Relaxed point defects in CaAl4O7 (C2/c)

Each is one defect in a periodic cell, named by the atoms that it adds and removes. Nearby atoms may have rearranged, and its site needn't be the most stable one. Unless it was free, the lattice is the bulk crystal's, which may come from another functional.

O in place of one Ca atom (Al32Ca7O57, charge -2), loosely relaxed in r2SCAN:
96
Lattice="-1.5635 8.8753 5.2204 -1.5635 -8.8753 5.2204 11.2919 0 5.2542" pbc="T T T"
Al 1.612 -0.785 1.547
O 3.323 -0.509 2.136
O 0.738 -0.603 3.031
O 0.759 2.291 3.387
Al 0.36 -4.983 3.872
Al 3.717 -0.553 3.891
O 5.288 0.235 3.941
Al 0.415 3.871 3.856
Al 6.867 -0.547 4.004
Al 0.911 0.765 4.104
O 3.596 -2.193 4.422
O 2.588 0.488 4.785
O 3.464 3.966 4.83
O -0.127 0.492 5.495
O 0.774 -4.92 5.608
O 0.797 3.947 5.618
O 6.215 -3.982 5.694
O 7.268 -0.46 5.746
O -0.158 -2.256 5.914
O -0.283 6.546 6.02
O 6.117 2.186 6.097
Al 2.429 -5.202 6.234
Al 2.455 3.665 6.225
Al 8.981 -0.752 6.319
Al -0.398 -3.875 6.458
Al 2.972 0.53 6.534
Al -0.396 4.914 6.501
Ca 4.465 -2.721 6.56
O 4.525 -0.288 6.587
Al 6.074 0.535 6.598
Ca 4.458 6.193 6.595
Al 0.13 -0.749 6.7
Al 6.486 -5.205 6.948
Al 6.458 3.691 6.912
O 2.788 -6.7 7.039
O 9.276 -2.3 7.05
O 2.819 2.177 7.042
O 2.655 -3.945 7.442
O 1.782 -0.507 7.373
O 2.691 4.905 7.456
O 8.101 -4.958 7.639
O 8.083 3.988 7.55
O 9.174 0.247 7.713
O -0.938 -0.427 8.034
O -0.027 -3.891 8.214
O 0.014 4.879 8.24
O 5.372 -4.9 8.274
O 5.408 3.969 8.289
O 6.442 0.493 8.354
O -1.005 2.266 8.564
O 5.294 -2.183 8.677
O 5.368 6.674 8.726
Al 1.646 -3.662 8.838
Al 1.666 5.185 8.847
O 10.137 -4.113 8.882
Al 8.121 0.722 8.967
O 10.142 4.662 8.957
Ca 10.114 -1.622 9.105
Al 2.157 -0.527 9.139
O 3.698 0.3 9.136
Ca 3.669 -6.21 9.185
Ca -2.7 -1.62 9.196
Al 5.238 -0.533 9.167
Ca 3.688 2.703 9.198
Al -0.693 0.742 9.327
Al 8.581 3.904 9.331
Al 8.623 -4.913 9.507
Al 5.655 -3.671 9.511
O 9.208 -6.663 9.629
Al 5.721 5.172 9.551
O 1.995 -2.168 9.658
O 8.429 2.232 9.735
O 7.675 -6.53 9.932
O 0.985 0.539 9.95
O 7.29 -3.828 10.144
O 1.914 3.957 10.082
O 8.304 8.344 10.065
O 7.337 4.84 10.203
O 8.347 -0.46 10.254
O -1.686 0.219 10.605
O 4.601 -3.966 10.887
O 5.616 -0.514 10.925
O 4.57 2.183 11.315
O 9.301 -4.506 11.41
Al 7.272 -0.763 11.586
O 9.363 4.077 11.595
O 2.898 -0.271 11.713
Al 1.343 0.539 11.716
Al 4.462 0.53 11.802
Ca 9.334 1.612 11.775
Al 7.749 -3.882 11.946
Al 7.822 4.871 12.039
O 7.59 -2.228 12.436
O 7.496 0.524 12.746
O 4.865 0.471 13.531
Al 6.553 0.83 14.201

O in place of one Ca atom (Al32Ca7O57, charge -4), loosely relaxed in r2SCAN:
96
Lattice="-1.5635 8.8753 5.2204 -1.5635 -8.8753 5.2204 11.2919 0 5.2542" pbc="T T T"
Al 1.138 -0.627 1.369
O 0.918 -0.613 3.099
O 0.821 2.263 3.537
Ca -1.094 -1.548 3.832
Al 0.297 -4.968 3.893
Al 0.363 3.848 3.907
Al 4.026 -0.606 4.041
Al 7.327 -0.579 4.1
Al 1.11 0.721 4.208
O 5.595 0.2 4.38
O 3.612 -2.212 4.593
O 3.348 -4.891 4.916
O 2.805 0.469 4.859
O 3.382 3.981 4.864
O 0.691 -4.919 5.639
O 0.022 0.451 5.594
O 6.154 -3.856 5.716
O 11.06 -0.168 5.679
O 0.722 3.979 5.67
O 7.542 -0.342 5.874
O -0.226 6.608 5.927
O -0.216 -2.246 5.997
O 6.015 2.274 6.083
Al 9.38 -0.596 6.193
Al 2.339 -5.238 6.296
Al 6.115 0.542 6.343
Al 2.385 3.663 6.256
Al -0.48 -3.876 6.494
Ca -1.882 1.604 6.477
Al -0.437 5.021 6.52
Ca 4.378 -2.754 6.672
O 4.621 -0.363 6.739
Al 3.06 0.485 6.675
Ca 4.136 6.438 6.728
Al 0.199 -0.782 6.837
Al 6.416 -5.122 6.922
O 9.548 -2.222 6.948
Al 6.313 3.764 6.921
O 2.745 2.159 7.022
O 2.729 -6.744 7.076
O 2.565 -3.981 7.505
O 1.872 -0.598 7.454
O 7.975 4.008 7.549
O 2.394 8.093 7.549
O 8.03 -4.786 7.576
O 2.593 4.848 7.551
O 9.378 0.265 7.758
O -0.106 -3.908 8.248
O -0.923 -0.428 8.164
O 6.555 0.567 8.197
O 5.281 -4.852 8.256
O 5.317 3.977 8.342
O -0.078 4.957 8.284
O -1.143 2.261 8.621
O 5.298 -2.153 8.714
O 5.321 6.712 8.718
O 10.053 -4.157 8.928
Al 1.567 -3.634 8.893
Al 5.301 -0.429 8.916
Al 8.185 0.73 8.87
O 10.075 4.634 8.929
Al 1.582 5.25 8.928
O 3.782 0.439 8.969
Ca 3.608 -6.257 9.182
Ca 3.507 2.762 9.155
Al 2.297 -0.445 9.317
Al 8.501 3.891 9.304
Al 8.506 -4.939 9.443
Al -0.564 0.805 9.367
O 7.66 8.079 9.486
O 8.204 -6.617 9.589
Al 5.536 -3.654 9.55
Al 5.646 5.215 9.552
O 1.899 -2.121 9.682
O 1.166 0.848 9.708
O 8.461 2.225 9.722
O 7.164 -3.958 10.154
O 8.388 -0.45 10.189
O 7.286 4.856 10.181
O 5.636 -0.348 10.756
O 4.476 -3.854 10.933
O -0.772 0.429 11.078
O 4.524 2.323 11.193
O 2.814 -0.156 11.279
O 9.232 -4.525 11.422
Al 7.24 -0.726 11.461
Al 1.041 0.512 11.589
Al 4.363 0.635 11.564
O 9.346 4.117 11.619
Al 7.662 -3.91 11.919
Al 7.808 4.955 11.993
O 7.51 -2.225 12.295
O 7.567 0.508 12.675
O 4.713 0.653 13.293
Al 6.427 0.804 13.965
Ca 8.342 -1.665 14.388

O in place of one Ca atom (Al32Ca7O57, charge -1, atomic moments summing to 0.9 μB), loosely relaxed in r2SCAN:
96
Lattice="-1.5635 8.8753 5.2204 -1.5635 -8.8753 5.2204 11.2919 0 5.2542" pbc="T T T"
Al 1.595 -0.754 1.533
O 3.298 -0.485 2.127
O 0.72 -0.588 3.014
O 0.714 2.294 3.362
Al 0.411 3.875 3.842
Al 0.415 -4.965 3.852
Al 3.694 -0.538 3.884
O 5.261 0.251 3.935
Al 6.81 -0.563 3.987
Al 0.901 0.778 4.092
O 3.602 -2.178 4.417
O 2.572 0.504 4.778
O 3.454 3.967 4.818
O -0.131 0.474 5.485
O 0.792 -4.916 5.594
O 0.792 3.962 5.602
O 6.247 -3.972 5.749
O 7.25 -0.468 5.721
O -0.192 -2.257 5.909
O -0.274 6.575 5.998
O 6.137 2.188 6.089
Al 2.449 -5.192 6.234
Al 2.451 3.671 6.218
Al 8.937 -0.795 6.332
Al -0.391 -3.884 6.434
Al 2.959 0.54 6.523
Ca -1.916 1.62 6.49
Al -0.384 4.941 6.488
Ca 4.468 -2.699 6.556
O 4.512 -0.271 6.586
Al 6.068 0.536 6.591
Ca 4.441 6.195 6.585
Al 0.134 -0.758 6.701
Al 6.442 3.691 6.922
O 2.808 -6.69 7.031
Al 6.505 -5.212 6.984
O 2.806 2.183 7.042
O 9.216 -2.321 7.1
O 2.671 -3.94 7.445
O 1.782 -0.505 7.37
O 2.702 4.91 7.444
O 8.074 3.978 7.555
O 8.14 -4.994 7.711
O 9.151 0.285 7.661
O -0.93 -0.422 8.04
O -0.038 -3.892 8.19
O 0.044 4.9 8.221
O 5.405 -4.938 8.323
O 6.438 0.492 8.349
O 5.409 3.952 8.314
O -1.041 2.271 8.564
O 5.301 -2.191 8.686
O 5.356 6.659 8.728
Al 1.639 -3.659 8.828
Al 1.693 5.2 8.839
O 10.183 -4.099 8.908
Al 8.117 0.732 8.945
O 10.133 4.673 8.916
Ca 10.137 -1.592 9.099
Al 2.15 -0.528 9.135
Ca 3.649 -6.201 9.189
Ca -2.649 -1.653 9.172
Al 5.239 -0.537 9.167
O 3.697 0.29 9.174
Ca 3.682 2.691 9.199
Al -0.691 0.755 9.325
Al 8.569 3.901 9.331
Al 5.639 -3.676 9.532
Al 8.661 -4.776 9.55
Al 5.711 5.165 9.568
O 9.165 -6.706 9.66
O 1.982 -2.166 9.653
O 8.44 2.23 9.733
O 7.793 -6.615 9.961
O 0.976 0.535 9.957
O 1.928 3.975 10.079
O 8.309 8.266 10.088
O 7.274 -3.85 10.189
O 8.362 -0.45 10.233
O 7.334 4.834 10.217
O -1.731 0.284 10.6
O 4.589 -3.957 10.907
O 5.632 -0.509 10.929
O 4.595 2.188 11.328
O 9.297 -4.537 11.372
Al 7.293 -0.758 11.561
O 9.378 4.094 11.603
O 2.897 -0.273 11.746
Al 1.346 0.544 11.725
Al 4.454 0.529 11.778
Al 7.752 -3.885 12.002
Al 7.82 4.863 12.037
O 7.624 -2.214 12.424
O 7.522 0.516 12.759
O 4.849 0.453 13.532
Al 6.51 0.645 14.161

O in place of one Ca atom (Al32Ca7O57, charge -3, atomic moments summing to 0.9 μB), loosely relaxed in r2SCAN:
96
Lattice="-1.5635 8.8753 5.2204 -1.5635 -8.8753 5.2204 11.2919 0 5.2542" pbc="T T T"
Al 1.671 -0.813 1.564
O 3.39 -0.571 2.157
O 0.785 -0.587 3.033
O 0.741 2.297 3.443
Ca -1.136 -1.632 3.835
Al 0.077 -5.185 3.882
Al 3.761 -0.574 3.929
O 5.335 0.231 3.935
Al 0.364 3.87 3.916
Al 6.951 -0.501 3.975
Al 0.938 0.761 4.128
O 3.536 -2.213 4.444
O 2.625 0.499 4.792
O 3.418 -4.921 4.925
O 3.402 3.967 4.881
O -0.106 0.459 5.512
O 0.653 -5.025 5.617
O 6.156 -3.98 5.647
O 7.349 -0.405 5.716
O 0.734 3.918 5.683
O -0.147 -2.293 5.932
O 6.073 2.183 6.103
O -0.273 6.515 6.067
Al 2.315 -5.261 6.237
Al 9.073 -0.647 6.284
Al 2.392 3.641 6.275
Al -0.442 -3.906 6.474
O 4.552 -0.323 6.532
Ca -1.936 1.643 6.549
Ca 4.377 -2.792 6.565
Al 3.003 0.509 6.553
Al 6.096 0.516 6.561
Al -0.449 4.891 6.6
Ca 4.404 6.165 6.634
Al 0.145 -0.787 6.712
Al 6.447 -5.184 6.919
Al 6.429 3.693 6.895
O 9.351 -2.222 6.958
O 2.746 -6.742 7.053
O 2.813 2.152 7.062
O 1.811 -0.552 7.368
O 2.552 -4.007 7.458
O 8.054 4.005 7.536
O 2.6 4.869 7.524
O 8.037 -4.868 7.59
O 9.227 0.301 7.718
O -0.903 -0.502 8.069
O 5.303 -4.872 8.224
O -0.093 -3.891 8.252
O 6.476 0.462 8.318
O 5.374 4.004 8.264
O -0.129 4.838 8.341
O -0.733 2.223 8.483
O 5.25 -2.181 8.66
O 5.387 6.702 8.72
O 10.047 -3.968 8.875
Al 1.582 -3.681 8.869
Al 1.528 5.155 8.899
Al 8.143 0.714 8.964
O 10.099 4.659 9.039
Al 2.196 -0.557 9.135
Al 5.26 -0.531 9.149
O 3.721 0.299 9.075
Ca 3.623 -6.202 9.188
Ca -2.69 -1.641 9.221
Ca 3.632 2.741 9.21
O 9.714 -6.464 9.27
Al -0.619 0.711 9.318
Al 8.532 3.902 9.316
Al 8.59 -4.954 9.456
Al 5.623 -3.671 9.485
Al 5.702 5.193 9.543
O 1.998 -2.191 9.669
O 8.406 2.231 9.738
O 7.616 -6.44 9.858
O 1.051 0.502 9.965
O 7.255 -3.8 10.111
O 8.45 8.509 10.077
O 8.367 -0.488 10.229
O 7.312 4.852 10.197
O -1.582 0.208 10.632
O 4.565 -3.976 10.861
O 5.653 -0.491 10.895
O 4.562 2.191 11.295
O 9.253 -4.514 11.44
Al 7.3 -0.754 11.581
O 2.96 -0.278 11.713
Al 1.387 0.503 11.731
O 9.312 4.056 11.674
Al 4.522 0.54 11.817
Al 7.696 -3.864 11.883
Al 7.806 4.931 12.066
O 7.58 -2.226 12.441
O 7.549 0.539 12.708
O 4.964 0.492 13.517
Al 6.766 1.04 14.225

O in place of one Al atom (Al31Ca8O57, charge +1), loosely relaxed in r2SCAN:
96
Lattice="-1.5635 8.8753 5.2204 -1.5635 -8.8753 5.2204 11.2919 0 5.2542" pbc="T T T"
Al 1.672 -0.695 1.548
O 3.324 -0.45 2.182
O 0.634 -0.202 2.888
O 0.938 2.405 3.217
Al 0.322 -4.934 3.54
O 0.774 3.707 3.677
Ca -1.115 -1.535 3.905
Al 6.851 -0.55 3.949
Al 3.747 -0.519 3.937
O 5.307 0.269 3.909
O -1.205 -4.095 4.15
Al 0.981 0.823 4.246
O 3.542 -2.16 4.403
O -1.293 4.864 4.439
O 2.608 0.544 4.83
O 3.448 3.911 4.845
O 9.946 -0.408 4.959
O 0.772 -4.981 5.424
O -0.131 0.43 5.508
O 6.205 -3.966 5.648
O 7.257 -0.5 5.697
O 0.771 3.752 5.89
Al -0.6 -4.012 5.961
O -0.279 -2.312 6.032
O -0.259 6.678 6.021
O 6.192 2.175 6.052
Al 2.381 -5.193 6.158
Al -0.525 4.958 6.171
Al 8.909 -0.75 6.319
Al 2.499 3.649 6.296
Ca 4.412 -2.734 6.514
O 4.537 -0.314 6.514
Al 6.072 0.525 6.546
Ca -1.935 1.637 6.517
Ca 10.89 1.676 6.482
Al 3.001 0.51 6.622
Ca 4.46 6.214 6.558
Al 0.105 -0.8 6.784
Al 6.451 -5.191 6.885
Al 6.466 3.675 6.883
O -2.014 4.163 6.894
O 2.784 -6.663 7.012
O 9.26 -2.235 7.142
O 2.887 2.161 7.092
O 2.589 -3.945 7.4
O 1.764 -0.526 7.38
O 8.096 -4.859 7.537
O 8.127 4.012 7.53
O 2.784 4.913 7.476
O 9.157 0.476 7.566
O -0.004 -4.32 8.139
O -0.93 -0.449 8.136
O 0.04 4.976 8.088
O 5.382 -4.924 8.244
O 6.451 0.484 8.307
O 5.459 3.923 8.283
O -1.043 2.245 8.509
O 5.296 -2.192 8.643
O 5.383 6.681 8.662
Al 1.662 5.217 8.789
Al 1.694 -3.727 8.859
Al 8.099 0.793 8.924
Al 5.245 -0.543 9.135
O 3.685 0.252 9.088
Ca 3.681 -6.229 9.152
Ca -2.695 -1.632 9.157
Al 2.126 -0.554 9.155
Ca 3.679 2.713 9.206
Al 8.495 -4.924 9.282
Al 8.55 3.954 9.27
Al -0.684 0.798 9.363
Al 5.618 -3.679 9.463
Al 5.673 5.182 9.486
O 1.912 -2.206 9.644
O 8.415 -6.591 9.691
O 8.489 2.29 9.711
O 0.97 0.516 9.986
O 7.28 -3.909 10.08
O 1.917 4.006 10.052
O 8.38 -0.42 10.172
O 7.323 4.9 10.152
O -1.722 0.503 10.732
O 4.618 -3.968 10.871
O 5.661 -0.504 10.892
O 4.617 2.176 11.289
Al 7.321 -0.764 11.524
O 2.921 -0.261 11.706
Al 1.371 0.566 11.744
O 9.204 -4.771 11.766
Al 7.697 -3.883 11.815
Al 4.487 0.525 11.764
Al 7.731 4.984 11.888
O 7.668 -2.252 12.348
O 7.576 0.461 12.758
O 4.89 0.468 13.514
Al 6.541 0.774 14.124

O in place of one Al atom (Al31Ca8O57, charge +3), loosely relaxed in r2SCAN:
96
Lattice="-1.5635 8.8753 5.2204 -1.5635 -8.8753 5.2204 11.2919 0 5.2542" pbc="T T T"
Al 1.674 -0.76 1.625
O 3.202 -0.413 2.399
O -0.078 3.133 2.548
O 0.463 -0.452 2.925
O 5.26 0.261 3.644
Al 0.426 -4.986 3.912
Al 6.796 -0.555 3.898
Al 0.366 4.293 3.874
O -1.142 -4.197 4.21
Al 3.766 -0.541 4.155
O 3.623 -2.22 4.464
O 1.031 0.645 4.558
O 3.463 3.877 4.81
O 9.778 -0.415 4.947
O 2.272 0.262 5.067
O 0.069 0.451 5.502
O 0.767 3.921 5.56
O 0.893 -4.957 5.66
O 7.092 -0.576 5.662
O -0.244 -2.202 5.933
O 6.222 2.151 5.961
O -0.273 6.608 6.089
O 4.382 -0.193 6.171
Al 2.448 3.614 6.207
Al 2.552 -5.214 6.264
Al 8.745 -0.848 6.294
Al -0.263 -3.867 6.383
Ca 10.771 1.367 6.447
Ca 4.567 -2.843 6.497
Al 5.998 0.544 6.496
Al -0.394 4.94 6.533
Ca 4.544 6.007 6.559
O -1.887 -4.726 6.683
O -1.954 4.156 6.652
Al 6.579 -5.246 6.768
Al 6.563 3.645 6.765
Al 0.16 -0.879 6.953
O 2.885 -6.678 7.101
O 9.164 -2.323 7.095
Al 3.007 0.442 7.111
O 2.742 2.138 7.072
O 8.248 -5.006 7.413
O 8.224 3.921 7.411
O 2.789 -3.974 7.496
O 9.032 0.357 7.535
O 2.706 4.839 7.453
O 1.703 -0.587 7.682
O 5.567 -4.874 8.137
O -1.032 -0.361 8.078
O 5.51 4.011 8.105
O 0.065 -3.748 8.193
O 6.388 0.534 8.256
O 0.045 4.895 8.271
O 5.453 -2.153 8.56
O -1.075 2.248 8.641
O 5.416 6.706 8.58
Al 1.75 -3.68 8.863
O 3.707 0.237 8.861
Al 8.069 0.818 8.906
Al 1.709 5.173 8.853
Ca 3.795 -6.078 9.113
Al 5.292 -0.548 9.137
Ca 3.76 2.83 9.125
Al 8.597 -4.989 9.166
Ca 10.002 -1.71 9.163
Al 8.619 3.953 9.164
O 10.066 4.959 9.274
Al 5.796 -3.653 9.372
Al -0.707 0.753 9.435
Al 5.768 5.206 9.372
Al 2.189 -0.561 9.544
O 8.373 -6.599 9.724
O 8.524 2.308 9.678
O 2.098 -2.265 9.785
O 7.474 -3.897 10.03
O 7.412 4.942 10.005
O 2.012 3.976 10.108
O 8.368 -0.35 10.195
O 0.863 0.436 10.195
O 4.771 -4.014 10.736
O -1.812 0.344 10.738
O 4.761 4.844 10.745
O 5.633 -0.517 10.876
O 4.653 2.141 11.171
O 2.909 -0.272 11.443
Al 7.299 -0.735 11.524
Al 4.464 0.53 11.727
Al 7.788 4.945 11.742
Al 7.726 -3.855 11.788
Ca 9.196 1.747 11.875
Al 1.376 0.512 12.004
O 7.684 -2.232 12.299
O 7.482 0.468 12.786
O 4.785 0.522 13.479
Al 6.422 0.799 14.124
Ca 8.471 -1.559 14.454

O in place of one Al atom (Al31Ca8O57, charge -1), loosely relaxed in r2SCAN:
96
Lattice="-1.5635 8.8753 5.2204 -1.5635 -8.8753 5.2204 11.2919 0 5.2542" pbc="T T T"
Ca -0.311 1.584 1.117
Al 1.756 -0.822 1.546
O 3.414 -0.556 2.176
O 0.714 -0.28 2.855
O 0.12 2.271 3.294
O 0.2 3.718 3.523
Ca -1.047 -1.663 3.773
Al 6.852 -0.493 3.79
Al 0.311 -4.896 4.02
Al 3.75 -0.491 3.957
O 5.298 0.332 3.966
Al 0.894 0.873 4.178
O 3.474 -2.11 4.494
O 2.585 0.647 4.747
O 3.181 4.054 4.922
O 3.317 -4.839 4.983
O -0.066 0.398 5.518
O 6.099 -3.985 5.626
O 7.317 -0.434 5.556
O 0.632 -4.928 5.79
O -0.255 -2.271 5.799
O -0.142 6.499 6.03
O 6.121 2.189 6.058
Al 8.965 -0.759 6.17
O 0.581 3.474 6.164
Al 2.316 -5.187 6.373
Al 6.082 0.505 6.44
Al 2.288 3.602 6.37
O 4.517 -0.31 6.502
Al 2.991 0.543 6.525
Ca -1.656 1.77 6.504
Al -0.516 -3.799 6.626
Ca 4.344 -2.755 6.609
Al -0.388 4.843 6.553
Ca 4.349 6.095 6.627
Al 0.177 -0.862 6.739
Al 6.403 -5.187 6.896
Al 6.416 3.677 6.909
O 9.264 -2.235 7.012
O 2.686 -6.716 7.109
O 2.926 2.149 7.115
O 1.856 -0.556 7.374
O 9.209 0.454 7.437
O 8.012 -4.86 7.559
O 2.55 -3.995 7.633
O 8.041 3.987 7.596
O 2.575 4.871 7.594
O -0.809 -0.327 8.082
O 5.294 -4.916 8.23
O -0.101 -3.182 8.215
O 6.517 0.409 8.199
O 5.339 3.982 8.252
O -0.155 5.071 8.363
O 5.319 -2.213 8.659
O -1.021 2.355 8.713
O 10.172 4.419 8.716
O 5.319 6.684 8.67
O 10.065 -4.16 8.806
Al 8.173 0.688 8.833
Al 1.452 -3.525 8.948
Al 1.539 5.249 8.943
Ca -2.332 -1.791 9.062
Al 5.34 -0.553 9.12
Al 2.237 -0.516 9.15
O 3.796 0.276 9.243
Ca 3.604 2.779 9.234
Ca 3.489 -6.049 9.257
Al 8.541 -4.921 9.36
Al -0.57 0.823 9.377
Al 8.542 3.832 9.429
Al 5.589 -3.716 9.491
Al 5.635 5.189 9.507
O 8.503 -6.642 9.618
O 8.449 2.14 9.732
O 2.056 -2.105 9.769
O 8.43 -0.602 10.007
O 1.101 0.578 10.005
O 8.54 8.415 10.082
O 7.203 -4.012 10.155
O 7.255 4.854 10.154
O -1.587 0.357 10.71
O 4.522 -4.011 10.855
O 5.796 -0.494 10.862
O 4.572 2.188 11.275
O 9.288 -4.675 11.375
O 9.288 4.195 11.394
Al 7.475 -0.8 11.461
Al 4.566 0.511 11.684
Al 1.438 0.545 11.793
Al 7.739 -3.979 11.917
O 2.997 -0.261 11.898
Al 7.758 4.931 11.97
O 7.794 -2.285 12.341
O 7.754 0.471 12.646
O 5.033 0.421 13.428
Al 6.694 0.724 14.015

O in place of one Al atom (Al31Ca8O57, charge -3), loosely relaxed in r2SCAN:
96
Lattice="-1.5635 8.8753 5.2204 -1.5635 -8.8753 5.2204 11.2919 0 5.2542" pbc="T T T"
Ca -0.171 1.798 1.273
Al 1.782 -0.836 1.552
O 3.482 -0.601 2.175
O 1.466 2.223 2.935
O 0.81 -0.512 2.952
O 0.011 2.214 3.483
Al 6.919 -0.499 3.7
Ca -1.015 -1.672 3.801
Al 3.796 -0.558 3.949
Al 0.259 -4.91 3.997
O 5.352 0.243 4.133
Al 1.03 0.85 4.089
O 3.513 -2.155 4.536
O 2.707 0.542 4.806
O 3.238 -4.836 5.066
O 3.189 4.1 5.083
O 7.411 -0.416 5.476
O 0.113 0.399 5.531
O 6.022 -3.959 5.633
O 0.569 -4.935 5.768
O -0.251 -2.29 5.879
O 5.987 2.194 5.995
O -0.078 6.511 6.001
Al 9.061 -0.719 6.107
O 0.515 3.515 6.156
Al 6.096 0.486 6.286
Ca -1.488 1.902 6.315
Al 2.205 -5.233 6.424
Al 2.207 3.558 6.426
Al -0.436 4.9 6.534
Al 3.017 0.489 6.559
Ca 4.251 6.014 6.644
Al -0.567 -3.828 6.674
Ca 4.262 -2.821 6.696
Al 0.216 -0.852 6.738
O 4.57 -0.334 6.731
Al 6.366 -5.143 6.919
Al 6.308 3.664 6.869
O 9.277 -2.199 6.998
O 2.713 -6.745 7.12
O 2.818 2.086 7.158
O 9.303 0.521 7.335
O 1.911 -0.648 7.396
O 7.898 3.958 7.507
O 7.95 -4.802 7.628
O 2.47 -4.084 7.724
O 2.522 4.779 7.697
O -0.749 -0.362 8.101
O 6.604 0.462 8.076
O 5.239 -4.849 8.235
O 5.232 3.98 8.23
O -0.209 -3.398 8.311
O -0.2 5.083 8.376
O 5.314 6.663 8.63
O 5.299 -2.183 8.686
Al 8.255 0.809 8.715
O -1.002 2.351 8.685
O 9.741 4.984 8.738
O 10.01 -4.134 8.925
Al 5.341 -0.466 8.941
Al 1.348 -3.588 9.02
Ca -2.408 -1.839 9.006
Al 1.468 5.227 9.005
Al 2.226 -0.549 9.164
Ca 3.404 -5.981 9.251
O 3.766 0.288 9.322
Ca 3.496 2.808 9.259
Al 8.466 3.975 9.309
Al -0.592 0.817 9.37
Al 8.484 -4.895 9.479
Al 5.576 -3.679 9.537
Al 5.563 5.175 9.503
O 8.505 2.264 9.627
O 8.523 -6.631 9.666
O 1.972 -2.125 9.793
O 8.546 -0.43 9.933
O 1.109 0.578 10
O 8.578 8.37 9.96
O 7.152 -3.995 10.239
O 7.131 4.801 10.208
O 5.858 -0.322 10.702
O 4.419 -4.007 10.822
O -1.548 0.382 10.753
Al 7.521 -0.6 11.346
O 4.51 2.246 11.278
O 9.214 -4.642 11.488
O 9.244 4.242 11.539
Al 4.586 0.544 11.588
Al 1.447 0.536 11.771
O 3.022 -0.232 11.975
Al 7.687 4.953 11.983
Al 7.705 -3.857 12.146
O 7.75 -2.098 12.145
O 7.795 0.658 12.554
O 5.096 0.436 13.343
Al 6.765 0.77 13.973

O in place of one Al atom (Al31Ca8O57, charge -5), loosely relaxed in r2SCAN:
96
Lattice="-1.5635 8.8753 5.2204 -1.5635 -8.8753 5.2204 11.2919 0 5.2542" pbc="T T T"
Al 1.666 -0.738 1.474
Ca -0.28 1.595 1.756
O 3.364 -0.524 2.13
O 0.48 -0.431 2.628
Al 0.394 -5.049 3.801
Al 0.249 3.822 3.815
Al 6.925 -0.61 3.9
Al 3.715 -0.481 3.904
Ca -0.873 -1.405 4.037
O 5.367 0.176 3.99
O -1.044 2.58 3.981
O 3.545 -2.143 4.423
O 2.859 0.727 4.757
O 3.48 -4.836 4.958
O 3.455 4.031 4.961
O 0.808 -5.044 5.508
O 6.209 -3.992 5.647
O -0.189 0.142 5.617
O 0.772 3.868 5.614
O 7.279 -0.581 5.663
O -0.083 6.583 5.917
O -0.075 -2.556 6.045
Ca -1.63 1.68 6.108
O 6.103 2.108 6.075
Al 2.379 -5.256 6.276
Al 8.966 -0.809 6.323
Al 2.396 3.593 6.273
Al -0.336 4.975 6.449
Al 6.038 0.416 6.472
Al 2.923 0.515 6.458
Ca 4.356 -2.789 6.593
Ca 4.451 6.056 6.605
Al -0.352 -4.212 6.717
O 4.477 -0.369 6.668
Al 0.164 -1.01 6.808
Al 6.461 -5.192 6.937
Al 6.498 3.594 6.922
O 2.869 -6.742 7.032
O 2.768 2.125 7.14
O 9.27 -2.274 7.179
O 1.863 -0.61 7.382
O 2.509 -4.031 7.535
O 9.011 0.504 7.484
O 8.127 3.868 7.528
O 2.657 4.834 7.525
O 8.054 -4.913 7.619
O -0.374 -5.774 7.723
O 5.299 -4.924 8.24
O -0.763 -0.627 8.247
O 6.424 0.362 8.223
O 0.007 4.921 8.213
O 5.417 3.928 8.271
O -0.877 2.224 8.416
O -0.169 -3.531 8.505
O 5.245 -2.249 8.72
O 5.443 6.602 8.659
O 10.135 -4.307 8.783
O 10.053 4.937 8.753
Al 1.516 -3.623 8.949
Al 8.021 0.811 8.889
Al 1.635 5.21 8.891
Ca -2.617 -1.704 9.061
Al 5.239 -0.567 9.114
Al 2.199 -0.549 9.126
Ca 3.483 -6.254 9.244
Ca 3.676 2.729 9.221
O 3.724 0.298 9.272
Al -0.616 0.747 9.293
Al 8.74 3.718 9.351
Al 8.617 -4.94 9.527
Al 5.628 -3.752 9.526
Al 5.803 5.12 9.541
O 2.106 -2.162 9.725
O 8.459 -6.659 9.806
O 7.811 2.252 9.814
O 1.065 0.535 9.971
O 8.393 -0.416 10.095
O 8.388 8.315 10.113
O 7.231 -3.981 10.174
O 7.413 4.883 10.192
O -1.632 0.475 10.659
O 4.59 -4.06 10.905
O 5.712 -0.439 10.865
O 9.28 -4.575 11.339
O 4.522 2.189 11.332
Al 7.386 -0.669 11.488
O 9.413 4.178 11.5
Al 1.416 0.496 11.727
O 2.966 -0.324 11.846
Al 4.509 0.518 11.75
Al 7.799 -3.89 12.051
Al 7.843 4.89 12.055
O 7.587 -2.18 12.26
O 7.695 0.485 12.775
O 4.982 0.428 13.496
Al 6.658 0.75 14.165
